Relaxed point defects in AuNa3Al4Si8O24 (P2)

Each is one defect in a periodic cell, named by the atoms that it adds and removes. Nearby atoms may have rearranged, and its site needn't be the most stable one. Unless it was free, the lattice is the bulk crystal's, which may come from another functional.

Al in place of one O atom (Al9Au2Na6O47Si16, charge +3), loosely relaxed in r2SCAN:
80
Lattice="9.4653 0 -0.0208 1.5805 8.6225 -5.0097 -1.5805 8.6225 5.0097" pbc="T T T"
O 9.854 9.329 -4.299
O 4.587 8.46 -3.734
O 7.415 9.105 -3.436
O 2.123 7.901 -3.138
O 6.88 12.042 -2.947
O 6.86 6.408 -2.727
O 2.333 10.635 -2.666
Al 5.486 5.053 -2.567
Si 3.663 7.688 -2.626
Na 0.947 5.999 -2.511
Al 1.064 9.234 -2.549
Si 8.39 12.579 -2.529
Na 4.611 10.273 -2.393
Si 2.731 12.186 -2.416
O 4.134 6.224 -2.283
Al 7.177 10.344 -2.071
O 4.289 3.556 -1.931
Si 7.614 7.566 -1.927
O 9.208 7.997 -1.889
O 4.288 12.377 -1.899
O 8.436 4.159 -1.283
O 1.868 4.287 -1.289
O 1.76 12.847 -1.299
O 8.491 13.589 -1.285
O 3.786 8.549 -1.219
O 6.719 8.768 -1.176
Au 9.364 10.964 -1.203
O 5.922 4.9 -0.694
O 1.37 9.261 -0.583
O 5.952 13.656 -0.6
O 6.247 10.912 -0.457
O 7.987 6.625 -0.367
Si 7.477 5.067 -0.293
O 6.163 2.32 -0.235
Au 0.094 2.507 -0.213
O 1.457 6.574 -0.192
O 1.333 15.149 -0.201
Si 2.835 0.768 -0.085
Al 4.708 3.433 -0.082
Si 2.937 9.377 -0.078
Al 4.718 12.228 -0.055
Si 7.478 13.961 -0.057
Na 4.754 6.845 0.036
Al 0.188 7.856 0.006
Al 0.013 16.391 -0.005
Si 2.014 5.103 0.119
O 3.556 10.823 0.129
Si 1.892 13.689 0.117
Na 4.709 15.599 0.112
Si 6.705 0.876 0.204
O 3.382 2.217 0.324
O 7.989 15.404 0.377
Si 6.789 9.609 0.474
O 8.358 9.109 0.631
O 3.467 13.568 0.575
O 3.562 4.885 0.681
O 0.997 4.441 1.229
O 5.701 8.669 1.25
O 0.974 12.907 1.197
O 7.653 4.58 1.255
O 3.01 8.559 1.328
O 7.676 13.005 1.251
O 5.163 12.313 1.78
O 0.501 7.926 1.904
O 7.142 10.568 2.046
Si 6.718 12.134 2.209
O 5.24 6.388 2.287
Si 2.051 7.837 2.429
O 0.547 10.615 2.4
Al -0.692 9.335 2.48
Na 3.991 10.34 2.521
Al 3.854 5.216 2.566
Na -0.639 6.109 2.567
Si 1.139 12.075 2.588
Si 5.839 7.83 2.674
O 2.519 6.365 2.777
O 7.427 7.986 3.121
O 2.202 8.716 3.798
O 4.957 8.554 3.865
O -0.315 9.175 4.421

Al in place of one O atom (Al9Au2Na6O47Si16, charge -1), loosely relaxed in r2SCAN:
80
Lattice="9.4653 0 -0.0208 1.5805 8.6225 -5.0097 -1.5805 8.6225 5.0097" pbc="T T T"
O 7.493 8.482 -3.927
O 4.6 8.523 -3.753
O 2.116 8.029 -3.135
O 6.686 6.435 -2.625
Si 3.665 7.8 -2.626
Si 8.09 12.393 -2.572
Al 5.447 5.071 -2.48
Na 0.992 6.022 -2.537
Si 7.591 7.72 -2.466
Na 5.349 10.426 -2.464
O 4.051 6.288 -2.313
Al 1.205 9.38 -2.295
O 2.611 10.528 -2.281
Si 2.827 12.102 -2.257
Al 8.5 10.238 -2.104
O 4.244 3.634 -1.883
O 9.06 7.601 -1.836
O 4.35 12.383 -1.799
O 6.981 9.021 -1.524
O 8.318 13.556 -1.41
O 1.717 4.164 -1.333
O 1.852 12.978 -1.32
O 8.394 4.386 -1.222
O 3.94 8.592 -1.196
O 5.879 4.92 -0.633
O 1.465 8.881 -0.557
O 5.915 13.727 -0.547
O 5.967 2.205 -0.224
O 6.099 10.962 -0.193
Au 9.353 11.266 -0.221
O 1.322 15.176 -0.169
Si 2.795 0.786 -0.135
Si 6.673 0.774 -0.054
Si 7.431 5.128 -0.13
O 1.186 6.356 -0.109
Si 2.952 9.339 -0.074
Si 7.473 13.921 -0.075
Al 9.444 16.444 -0.106
Al 4.649 3.51 0.011
Na 4.664 6.795 -0.016
Al 9.441 7.677 0.029
O 8.279 0.632 0.135
Si 1.838 4.945 0.09
Si 6.827 9.569 0.117
Al 4.75 12.171 0.06
Si 1.906 13.726 0.131
Na 4.583 15.511 0.051
O 3.292 2.256 0.248
O 7.927 6.596 0.21
O 3.443 10.825 0.283
O 8.064 15.344 0.343
Au 9.16 2.48 0.449
O 3.379 4.965 0.551
O 8.252 9.031 0.709
O 3.457 13.556 0.653
O 5.78 8.672 1.001
O 0.994 4.092 1.234
O 7.547 4.378 1.306
O 3.056 8.486 1.333
O 0.989 12.972 1.253
O 7.602 13.058 1.317
O 4.985 3.896 1.833
O 0.48 7.908 1.928
O 5.156 12.315 1.917
O 5.158 6.47 2.15
Si 2.028 7.812 2.409
Si 5.861 7.866 2.443
O 0.663 10.558 2.377
Si 6.74 12.169 2.38
Al 3.881 5.22 2.518
Na 8.632 6.036 2.499
Al -0.768 9.389 2.497
Na 3.859 10.39 2.507
O 7.319 10.684 2.516
Si 1.122 12.055 2.611
O 2.488 6.333 2.778
O 7.405 7.917 3.01
O 4.894 8.64 3.512
O 2.202 8.691 3.793
O -0.306 9.138 4.342

Al in place of one O atom (Al9Au2Na6O47Si16, charge -3), loosely relaxed in r2SCAN:
80
Lattice="9.4653 0 -0.0208 1.5805 8.6225 -5.0097 -1.5805 8.6225 5.0097" pbc="T T T"
O 10.027 9.11 -4.348
O 7.455 8.331 -3.794
O 4.6 8.584 -3.709
O 2.213 7.807 -3.056
O 6.835 6.239 -2.81
Al 5.56 4.99 -2.557
Si 3.766 7.743 -2.578
Na 5.682 10.398 -2.597
Na 0.816 5.96 -2.467
Al 1.101 9.156 -2.477
O 2.446 10.456 -2.538
Al 8.703 10.827 -2.546
Si 2.823 11.995 -2.366
O 4.251 6.259 -2.33
Si 7.591 7.573 -2.274
O 9.203 7.969 -1.97
O 4.244 3.587 -1.937
O 4.36 12.249 -1.849
O 8.525 4.586 -1.613
O 1.76 4.214 -1.368
O 6.622 8.623 -1.384
O 1.911 12.9 -1.355
O 8.405 13.708 -1.346
O 3.943 8.507 -1.127
O 5.992 4.773 -0.763
O 7.939 6.696 -0.567
O 1.488 8.881 -0.605
O 5.92 13.633 -0.559
Au 9.484 11.089 -0.406
Si 7.58 5.083 -0.287
O 6.138 10.839 -0.262
O 1.404 15.132 -0.196
Si 2.763 0.841 -0.084
O 5.652 2.092 -0.087
O 1.107 6.369 -0.139
Al 9.473 7.793 -0.098
Si 2.956 9.27 -0.059
Si 7.473 13.897 -0.063
Al 4.625 3.547 -0.022
Al 4.776 12.049 -0.007
Al 0.022 16.377 0.022
Si 1.865 4.996 0.061
Na 5.012 6.745 0.062
Si 6.715 9.379 0.071
Si 1.956 13.657 0.088
Na 4.65 15.526 0.081
O 3.443 10.762 0.228
O 3.16 2.352 0.25
Si 6.723 0.906 0.434
Au 8.434 2.951 0.431
O 3.424 5.107 0.452
O 8.071 15.265 0.489
O 3.5 13.461 0.603
O 8.206 9.028 0.665
O 7.702 12.776 1.089
O 5.752 8.688 1.209
O 1.005 12.953 1.204
O 1.134 4.206 1.261
O 7.191 5.534 1.3
O 3.017 8.49 1.388
O 4.982 4.094 1.812
O 5.195 12.158 1.827
O 0.455 7.951 1.896
Si 6.569 4.342 2.238
Si 6.792 12.085 2.249
O 0.594 10.582 2.304
O 4.978 6.636 2.451
Si 1.979 7.832 2.455
Al 8.665 9.374 2.51
Al 3.801 5.253 2.576
Na -0.583 6.085 2.598
Na 3.924 10.327 2.644
O 7.34 10.631 2.579
Si 1.12 12.057 2.57
Si 5.841 7.959 2.704
O 2.373 6.326 2.825
O 7.437 7.904 3.127
O 2.158 8.72 3.821
O 5.126 8.84 3.837
O -0.319 9.158 4.383

Al in place of one O atom (Al9Au2Na6O47Si16, charge +2, atomic moments summing to 0.6 μB), loosely relaxed in r2SCAN:
80
Lattice="9.4653 0 -0.0208 1.5805 8.6225 -5.0097 -1.5805 8.6225 5.0097" pbc="T T T"
O 9.841 9.36 -4.242
O 4.588 8.482 -3.748
O 7.367 9.155 -3.49
O 2.119 7.926 -3.121
O 6.866 6.375 -2.702
Al 5.461 5.046 -2.568
Na 0.953 6.013 -2.558
Si 3.674 7.719 -2.633
O 2.384 10.594 -2.624
Si 8.218 12.465 -2.628
Al 1.055 9.261 -2.448
Na 4.796 10.295 -2.42
Si 2.749 12.15 -2.408
O 4.122 6.239 -2.327
Al 7.421 10.161 -1.999
O 4.265 3.588 -1.935
O 9.166 7.955 -1.856
O 4.293 12.365 -1.902
Si 7.617 7.414 -1.756
O 8.431 13.497 -1.364
O 1.781 4.234 -1.341
O 8.426 4.173 -1.316
O 1.782 12.871 -1.318
O 3.885 8.551 -1.22
O 6.748 8.689 -1.134
Au 9.425 11.071 -1.123
O 5.892 4.92 -0.714
O 1.479 9.097 -0.579
O 5.938 13.661 -0.6
O 6.317 10.889 -0.482
Si 7.441 4.977 -0.273
O 7.934 6.545 -0.299
O 6.154 2.416 -0.226
Au 9.416 2.483 -0.156
O 1.31 6.496 -0.225
O 1.327 15.15 -0.202
Si 2.842 0.787 -0.096
Si 3.009 9.338 -0.071
Al 4.725 12.236 -0.076
Si 7.482 13.948 -0.121
Al 4.661 3.522 -0.03
Al 0.228 7.878 0.044
Al 0.027 16.406 0.007
Si 1.919 5.06 0.066
Na 4.773 6.854 0.056
O 3.582 10.805 0.148
Si 1.901 13.694 0.104
Na 4.775 15.625 0.143
Si 6.695 0.971 0.227
O 3.35 2.254 0.283
O 8.011 15.391 0.311
Si 6.832 9.634 0.511
O 3.463 4.994 0.56
O 3.471 13.562 0.577
O 8.356 9.025 0.699
O 0.978 4.353 1.208
O 0.977 12.904 1.176
O 7.677 13.032 1.225
O 7.638 4.492 1.251
O 3.059 8.522 1.347
O 5.702 8.748 1.278
O 5.167 12.293 1.763
O 5.084 3.875 1.854
O 0.538 7.894 1.934
O 7.203 10.604 2.035
Si 6.728 12.157 2.178
O 5.206 6.496 2.322
O 0.589 10.585 2.38
Al 3.893 5.206 2.502
Si 2.09 7.811 2.453
Al -0.65 9.306 2.508
Na 3.951 10.364 2.544
Na -0.734 6.074 2.554
Si 1.127 12.065 2.567
Si 5.836 7.906 2.701
O 2.536 6.337 2.8
O 7.43 8.02 3.139
O 2.229 8.714 3.81
O 4.98 8.662 3.882
O -0.301 9.168 4.411

Al in place of one O atom (Al9Au2Na6O47Si16, charge -2, atomic moments summing to 0.5 μB), loosely relaxed in r2SCAN:
80
Lattice="9.4653 0 -0.0208 1.5805 8.6225 -5.0097 -1.5805 8.6225 5.0097" pbc="T T T"
O 9.974 9.093 -4.355
O 7.476 8.459 -3.738
O 4.609 8.568 -3.726
O 2.209 7.812 -3.078
O 6.862 6.279 -2.827
Al 5.57 5.014 -2.572
Si 3.765 7.742 -2.594
Na 5.674 10.396 -2.592
Na 0.808 5.964 -2.461
Al 1.132 9.149 -2.464
O 2.46 10.445 -2.545
Al 8.806 10.893 -2.501
Si 2.823 11.988 -2.37
O 4.254 6.262 -2.329
Si 7.605 7.604 -2.246
O 9.216 7.996 -1.958
O 4.247 3.581 -1.919
O 4.36 12.256 -1.863
O 8.533 4.542 -1.542
O 1.758 4.219 -1.358
O 6.627 8.659 -1.385
O 1.897 12.863 -1.343
O 8.408 13.692 -1.328
O 3.938 8.516 -1.147
O 5.98 4.793 -0.765
O 7.922 6.723 -0.573
O 1.488 8.906 -0.599
O 5.92 13.63 -0.565
Si 7.549 5.122 -0.3
Au 9.472 11.078 -0.329
O 6.14 10.856 -0.238
O 1.392 15.114 -0.2
Si 2.756 0.834 -0.09
O 5.717 2.094 -0.062
O 1.096 6.376 -0.136
Al 9.483 7.811 -0.081
Si 2.966 9.276 -0.061
Si 7.465 13.883 -0.054
Al 4.622 3.535 -0.021
Na 4.927 6.749 0.033
Al 4.775 12.064 -0.008
Al 0.017 16.354 0.017
Si 1.842 4.996 0.075
Si 6.712 9.393 0.075
Si 1.959 13.646 0.088
Na 4.68 15.567 0.083
O 3.18 2.338 0.25
O 3.451 10.766 0.23
Si 6.74 0.844 0.289
Au 8.413 2.919 0.424
O 3.397 5.086 0.493
O 8.043 15.266 0.483
O 3.507 13.47 0.597
O 8.206 9.043 0.671
O 7.702 12.79 1.125
O 5.75 8.662 1.184
O 1.009 12.939 1.206
O 1.076 4.2 1.256
O 7.25 5.494 1.31
O 3.028 8.478 1.377
O 4.986 4.068 1.798
O 5.194 12.184 1.844
O 0.458 7.966 1.893
Si 6.553 4.34 2.251
O 0.58 10.591 2.304
Si 6.786 12.081 2.27
O 5.006 6.579 2.399
Si 1.985 7.836 2.449
Al 8.659 9.377 2.518
Al 3.787 5.232 2.553
Na -0.531 6.077 2.597
Na 3.912 10.332 2.612
O 7.316 10.622 2.603
Si 1.121 12.061 2.586
Si 5.852 7.906 2.65
O 2.379 6.333 2.829
O 7.431 7.893 3.122
O 2.161 8.738 3.808
O 5.08 8.775 3.775
O -0.337 9.155 4.391

Al in place of one Na atom (Al9Au2Na5O48Si16, charge +2), loosely relaxed in r2SCAN:
80
Lattice="9.4653 0 -0.0208 1.5805 8.6225 -5.0097 -1.5805 8.6225 5.0097" pbc="T T T"
O 9.776 9.167 -4.387
O 7.278 8.648 -3.846
O 4.525 8.98 -3.434
O 2.025 7.997 -3.073
O 2.027 10.651 -2.691
O 6.849 6.43 -2.623
Si 8.268 12.072 -2.647
Al 5.496 5.189 -2.473
Na 0.798 6.062 -2.526
Si 3.543 7.923 -2.537
Al 10.185 9.402 -2.518
Si 7.428 7.906 -2.391
O 8.783 10.59 -2.362
Si 2.678 12.068 -2.433
O 4.181 6.51 -2.236
O 4.3 3.733 -1.915
O 8.992 7.972 -1.902
Al 5.146 10.126 -1.865
O 4.266 11.829 -1.928
O 6.502 8.878 -1.366
O 1.822 4.351 -1.305
O 1.908 12.958 -1.305
O 8.424 12.968 -1.265
O 8.415 4.104 -1.241
O 3.785 8.924 -1.168
O 5.909 13.515 -0.686
O 5.974 4.943 -0.614
O 1.247 9.177 -0.601
Au 9.537 2.47 -0.301
O 5.863 10.835 -0.314
O 6.109 2.263 -0.23
O 1.465 6.605 -0.188
Si 7.478 13.751 -0.181
O 1.363 15.247 -0.186
Si 2.831 0.876 -0.054
Si 7.535 5.008 -0.128
Al 4.752 3.511 -0.02
Na 4.779 6.876 0.02
Al 0.029 7.718 -0.019
Si 2.712 9.486 0.031
Au 9.446 11.197 -0.024
Na 4.857 15.472 -0.009
Al 9.43 16.422 -0.007
Si 6.657 0.795 0.091
O 3.362 2.349 0.097
Si 1.994 5.132 0.123
O 8.197 6.431 0.122
Al 4.59 12.211 0.061
Si 1.934 13.786 0.108
O 8.056 15.208 0.105
O 3.241 10.957 0.35
Si 6.746 9.593 0.371
O 3.556 4.978 0.618
O 8.291 9.064 0.583
O 3.49 13.673 0.624
O 5.732 8.577 1.153
O 1.005 13.061 1.246
O 7.639 4.221 1.295
O 1.072 4.4 1.258
O 7.584 13.025 1.284
O 2.931 8.595 1.383
O 5.101 12.34 1.849
O 5.113 3.591 1.91
O 0.475 7.914 1.956
O 7.097 10.556 1.985
Si 6.656 12.116 2.243
O 5.419 6.33 2.312
Al 4.05 5.157 2.438
O 0.563 10.677 2.376
Na 8.642 6.014 2.473
Si 2.023 7.764 2.48
Al -0.707 9.32 2.462
Si 5.908 7.824 2.608
Na 3.904 10.395 2.568
Si 1.157 12.167 2.629
O 2.645 6.31 2.739
O 7.468 8.044 3.105
O 4.946 8.589 3.678
O 2.122 8.564 3.937
O -0.317 9.241 4.476

Al in place of one Si atom (Al9Au2Na6O48Si15, charge -1), loosely relaxed in r2SCAN:
80
Lattice="9.4653 0 -0.0208 1.5805 8.6225 -5.0097 -1.5805 8.6225 5.0097" pbc="T T T"
O 9.824 9.21 -4.377
O 7.323 8.691 -3.789
O 4.521 8.598 -3.691
O 2.038 7.961 -3.086
O 6.871 6.39 -2.755
Al 8.348 12.144 -2.656
Si 3.597 7.814 -2.594
Al 5.54 5.123 -2.522
Na 10.238 6.036 -2.504
Na 5.601 10.373 -2.534
O 2.255 10.604 -2.542
Si 7.482 7.822 -2.399
Al 0.824 9.388 -2.444
Si 2.795 12.097 -2.364
O 4.158 6.346 -2.312
O 8.94 10.569 -2.273
O 4.339 3.644 -1.899
O 9.037 7.924 -1.897
O 4.345 12.26 -1.871
O 8.491 4.549 -1.377
O 1.847 4.301 -1.339
O 6.551 8.586 -1.291
O 1.881 12.966 -1.338
O 8.533 13.247 -1.3
O 3.766 8.618 -1.17
O 5.988 4.964 -0.663
O 1.277 9.124 -0.589
O 5.988 13.599 -0.635
O 6.123 2.265 -0.207
Si 7.549 5.147 -0.168
O 1.319 6.514 -0.175
O 6.144 10.894 -0.226
Si 7.555 13.802 -0.159
O 1.356 15.18 -0.171
Si 2.797 0.794 -0.103
Si 2.815 9.397 -0.086
Au 9.447 11.234 -0.09
Au 9.344 2.597 0.01
Al 4.757 3.517 0.015
Na 4.808 6.881 -0.01
Al -0.001 7.772 0.027
Al 4.77 12.123 -0.017
Na 4.79 15.503 -0.012
Al 0 16.414 0.03
Si 6.692 0.81 0.12
Si 1.968 5.087 0.093
Si 6.701 9.436 0.106
Si 1.976 13.734 0.099
O 3.372 2.256 0.179
O 8.034 6.632 0.183
O 3.398 10.857 0.224
O 8.044 15.272 0.261
O 3.525 5.007 0.558
O 8.235 9.196 0.647
O 3.532 13.586 0.603
O 1.104 4.278 1.219
O 7.777 4.287 1.165
O 5.734 8.724 1.218
O 7.697 12.93 1.228
O 1.066 12.953 1.218
O 2.95 8.568 1.331
O 5.103 3.7 1.837
O 0.447 7.938 1.924
O 5.195 12.29 1.86
O 5.295 6.413 2.256
Si 6.766 12.185 2.327
Si 2.007 7.786 2.416
O 0.64 10.626 2.384
Al 3.989 5.104 2.47
Na 8.58 6.012 2.514
Al -0.769 9.416 2.525
Na 3.986 10.359 2.499
Si 5.885 7.848 2.602
O 7.327 10.709 2.633
Si 1.203 12.106 2.624
O 2.586 6.327 2.713
O 7.439 7.989 3.116
O 4.959 8.597 3.722
O 2.156 8.618 3.83
O -0.332 9.192 4.397

Al in place of one Au atom (Al9AuNa6O48Si16, charge +2), loosely relaxed in r2SCAN:
80
Lattice="9.4653 0 -0.0208 1.5805 8.6225 -5.0097 -1.5805 8.6225 5.0097" pbc="T T T"
O 7.381 8.659 -3.818
O 4.529 8.598 -3.733
O 2.007 8.015 -3.174
O 1.99 10.727 -3.019
O 6.928 6.328 -2.73
Si 3.579 7.837 -2.642
Si 8.261 12.142 -2.575
Al 5.525 5.129 -2.514
Na 0.863 6.08 -2.527
Al 10.192 9.413 -2.494
Na 5.586 10.355 -2.519
Si 2.73 12.127 -2.521
Si 7.474 7.798 -2.415
O 4.145 6.377 -2.325
O 8.79 10.638 -2.346
O 4.264 12.221 -1.973
O 4.327 3.694 -1.922
O 9.036 7.965 -1.917
O 1.816 4.284 -1.409
O 1.85 12.958 -1.432
O 6.538 8.549 -1.302
O 3.728 8.706 -1.258
O 8.421 13.036 -1.198
O 8.471 4.135 -0.979
O 1.262 9.211 -0.669
O 5.97 4.979 -0.605
O 5.935 13.563 -0.611
O 1.2 0.874 -0.503
O 1.413 15.215 -0.257
O 6.076 2.304 -0.24
O 1.359 6.541 -0.208
O 6.12 10.883 -0.222
Si 2.833 0.854 -0.093
Si 2.804 9.412 -0.111
Si 7.472 13.742 -0.058
Al 0.007 2.298 0.003
Al 4.736 3.546 -0.014
Si 1.975 5.089 0.004
Si 7.495 5.093 -0.034
Na 4.735 6.912 -0.013
Al 0.001 7.76 -0.001
Au 0.002 11.206 -0.004
Al 4.736 12.101 -0.014
Si 2.001 13.74 0.027
Na 4.736 15.513 -0.013
Al 0.004 16.338 -0.002
Si 6.639 0.856 0.068
Si 6.667 9.414 0.085
O 3.397 2.302 0.213
O 8.103 6.547 0.189
O 3.352 10.881 0.193
O 8.057 15.217 0.23
O 8.271 0.877 0.479
O 3.5 4.977 0.578
O 8.209 9.216 0.645
O 3.538 13.562 0.581
O 1.003 4.115 0.939
O 5.743 8.71 1.233
O 1.053 13.027 1.163
O 2.933 8.548 1.277
O 7.659 4.277 1.374
O 7.625 12.955 1.398
O 5.147 3.696 1.893
O 0.434 7.965 1.893
O 5.209 12.221 1.944
O 5.325 6.38 2.298
O 0.682 10.637 2.326
Si 1.996 7.797 2.389
Al 3.946 5.129 2.486
Na 8.601 6.078 2.501
Al -0.721 9.415 2.47
Na 3.888 10.354 2.492
Si 1.214 12.141 2.545
Si 6.744 12.133 2.492
Si 5.892 7.839 2.616
O 2.542 6.326 2.702
O 7.485 10.736 3.004
O 7.464 8.019 3.149
O 4.943 8.599 3.708
O 2.091 8.656 3.793

Si in place of one O atom (Al8Au2Na6O47Si17, charge +2), loosely relaxed in r2SCAN:
80
Lattice="9.4653 0 -0.0208 1.5805 8.6225 -5.0097 -1.5805 8.6225 5.0097" pbc="T T T"
Si 8.349 8.839 -4.761
O 9.943 9.086 -4.347
O 7.472 7.959 -3.762
O 4.666 8.573 -3.748
O 2.238 7.856 -3.131
O 2.338 10.491 -2.664
Si 3.786 7.815 -2.604
Al 5.435 4.954 -2.464
Na 0.996 5.997 -2.54
Na 5.615 10.442 -2.506
Al 1.11 9.146 -2.449
O 4.292 6.348 -2.27
Si 2.711 12.001 -2.31
O 6.957 6.079 -2.233
Si 7.655 7.606 -2.108
O 9.287 7.927 -2.016
O 4.199 3.633 -1.83
O 4.252 12.268 -1.808
O 6.632 8.738 -1.45
Au 8.917 10.723 -1.399
O 8.402 13.298 -1.3
O 1.703 4.171 -1.239
O 3.886 8.664 -1.199
O 1.751 12.705 -1.207
O 8.422 4.342 -1.139
O 1.427 9.111 -0.574
O 5.897 13.671 -0.551
O 5.826 4.812 -0.548
Si 7.371 5.477 -0.499
O 7.983 7 -0.418
O 1.151 6.468 -0.154
O 6.118 10.914 -0.157
O 1.484 15.099 -0.244
Si 2.829 0.852 -0.097
Si 2.944 9.361 -0.052
Si 7.47 13.855 -0.068
Al 0.102 7.919 -0.02
Si 6.729 9.448 0.039
Al 0.177 16.339 -0.038
Au 9.014 2.515 0.073
Al 4.405 3.747 0.056
Si 1.732 5.038 0.144
Na 4.582 6.877 0.05
Al 4.727 12.077 0.085
Na 4.352 15.457 0.111
Si 1.897 13.598 0.152
O 8.113 15.304 0.212
O 3.341 2.322 0.289
O 3.426 10.821 0.315
O 6.146 1.761 0.431
O 8.298 9.347 0.571
O 3.286 5.077 0.654
O 3.458 13.451 0.687
O 5.845 8.572 1.127
O 7.525 5.472 1.192
O 0.907 4.288 1.339
O 3.081 8.439 1.311
O 0.919 13.04 1.314
O 7.603 13.014 1.322
Si 7.132 2.68 1.453
O 4.967 3.939 1.875
O 0.493 8.032 1.872
O 5.149 12.206 1.98
Si 6.392 4.792 2.133
O 5.39 6.292 2.302
Si 2.029 7.886 2.427
O 0.654 10.599 2.352
Si 6.739 12.149 2.389
Na -0.298 6.026 2.534
Al -0.728 9.459 2.473
Al 3.681 5.122 2.64
Si 6.016 7.818 2.558
Na 3.875 10.313 2.635
Si 1.066 12.089 2.625
O 7.361 10.696 2.654
O 2.446 6.392 2.84
O 7.55 7.949 3.071
O 5.035 8.52 3.671
O 2.234 8.792 3.785
O -0.293 9.217 4.415

Si in place of one O atom (Al8Au2Na6O47Si17, charge +4), loosely relaxed in r2SCAN:
80
Lattice="9.4653 0 -0.0208 1.5805 8.6225 -5.0097 -1.5805 8.6225 5.0097" pbc="T T T"
O 9.821 9.306 -4.333
O 7.478 8.165 -4.077
O 4.602 8.39 -3.801
O 2.124 7.894 -3.159
Si 3.666 7.706 -2.65
O 6.803 12.175 -2.7
O 2.366 10.529 -2.628
Na 0.991 6.001 -2.455
Si 7.571 7.869 -2.485
Al 1.031 9.193 -2.486
Na 4.8 10.225 -2.477
Al 5.403 5.043 -2.435
Si 2.734 12.064 -2.393
O 4.078 6.223 -2.279
O 6.875 6.436 -2.182
O 6.807 9.278 -1.982
O 4.262 3.561 -1.918
O 9.113 8.009 -1.934
O 4.266 12.302 -1.808
Si 7.349 10.787 -1.699
Au 9.479 11.212 -1.412
O 3.885 8.58 -1.268
O 1.804 4.177 -1.246
O 8.457 4.387 -1.202
O 1.761 12.703 -1.241
O 8.511 13.509 -1.158
O 5.873 4.853 -0.596
O 1.423 9.122 -0.606
O 5.943 13.696 -0.571
Si 7.43 5.394 -0.336
O 6.384 10.971 -0.291
O 1.376 15.083 -0.269
O 1.441 6.496 -0.191
Si 2.839 0.743 -0.126
O 5.964 2.067 -0.09
Al 4.661 3.347 -0.111
Si 2.973 9.331 -0.121
Si 6.685 0.639 0.03
Au 8.887 2.59 0.007
Na 4.6 6.804 -0.021
Al 0.129 7.811 -0.023
Si 7.469 14 0.02
Na 4.409 15.47 0.016
Al 0.116 16.36 -0.029
Si 1.958 5.02 0.134
O 8.124 6.751 0.134
Al 4.612 12.261 0.055
Si 1.839 13.625 0.146
O 3.598 10.771 0.208
O 3.312 2.205 0.315
O 8.075 15.422 0.341
O 3.408 13.536 0.637
O 3.521 4.812 0.725
O 8.392 9.288 0.7
Si 6.893 9.833 0.83
O 5.872 8.588 1.084
O 7.539 4.655 1.225
O 0.909 12.904 1.243
O 0.993 4.363 1.295
O 3.148 8.463 1.264
O 7.633 13.076 1.34
O 0.609 7.919 1.854
O 5.118 12.422 1.87
O 5.505 6.176 2.187
O 6.985 10.692 2.247
Si 6.435 4.739 2.336
Na -0.4 6.011 2.383
Si 2.147 7.841 2.379
O 0.631 10.557 2.419
Si 6.661 12.3 2.352
Si 6.035 7.779 2.51
Al -0.492 9.212 2.52
Na 3.914 10.314 2.522
Al 3.726 5.058 2.594
Si 1.1 12.045 2.618
O 2.593 6.364 2.769
O 7.564 7.895 3.038
O 5.087 8.557 3.549
O 2.26 8.728 3.751
O -0.29 9.115 4.383

Si in place of one O atom (Al8Au2Na6O47Si17, charge -2), loosely relaxed in r2SCAN:
80
Lattice="9.4653 0 -0.0208 1.5805 8.6225 -5.0097 -1.5805 8.6225 5.0097" pbc="T T T"
O 9.851 9.215 -4.424
O 7.35 8.55 -3.831
O 4.546 8.596 -3.718
O 2.077 7.956 -3.111
O 6.87 6.273 -2.836
Si 3.636 7.824 -2.601
Si 8.178 12.371 -2.597
Al 5.529 5.094 -2.535
Na 0.869 6 -2.525
Na 5.565 10.408 -2.532
O 2.32 10.579 -2.53
Si 7.465 7.7 -2.402
Al 0.945 9.317 -2.436
Si 2.784 12.095 -2.367
O 4.171 6.347 -2.327
O 4.329 3.643 -1.885
O 9.003 7.657 -1.87
O 4.328 12.302 -1.893
Si 8.446 10.407 -1.784
O 8.375 13.583 -1.48
O 1.891 13.026 -1.376
O 1.807 4.244 -1.334
O 8.447 4.445 -1.329
O 6.429 8.271 -1.258
O 3.792 8.649 -1.196
O 5.965 4.953 -0.665
O 5.937 13.669 -0.651
O 1.331 8.96 -0.609
O 5.959 10.862 -0.257
O 1.286 6.465 -0.173
Si 7.484 13.905 -0.159
O 1.344 15.18 -0.177
Si 2.798 0.819 -0.117
O 6.048 2.25 -0.132
Si 7.516 5.099 -0.149
Na 4.865 6.944 -0.051
Si 2.813 9.374 -0.094
Si 6.833 9.483 -0.123
Au 0.045 11.398 -0.062
Au 9.278 2.546 0.025
Al 4.721 3.548 0.001
Al 9.441 7.719 0.002
Al 4.706 12.101 -0.027
Na 4.674 15.5 0.01
Al 9.461 16.43 -0.041
Si 6.684 0.8 0.136
Si 1.919 5.051 0.082
Si 1.955 13.733 0.092
O 3.344 2.287 0.218
O 3.291 10.875 0.211
O 8.075 6.51 0.278
O 8.05 15.319 0.312
O 3.47 5.029 0.534
O 3.503 13.555 0.598
O 8.237 9.02 0.689
O 5.809 8.822 1.142
O 1.043 4.234 1.194
O 7.631 4.255 1.238
O 7.611 13.014 1.212
O 2.987 8.563 1.334
O 1.073 13.008 1.281
O 5.073 3.929 1.798
O 0.474 7.93 1.943
O 5.165 12.249 1.862
O 5.167 6.562 2.194
Si 6.747 12.17 2.296
Si 2.019 7.827 2.42
O 0.7 10.588 2.422
Al 3.923 5.234 2.464
Na 8.621 6.066 2.494
Si 5.884 7.957 2.506
Al -0.766 9.398 2.46
Na 3.981 10.359 2.473
O 7.392 10.734 2.57
Si 1.197 12.08 2.64
O 2.52 6.35 2.747
O 7.426 7.988 3.106
O 4.993 8.693 3.678
O 2.192 8.672 3.826
O -0.318 9.184 4.377
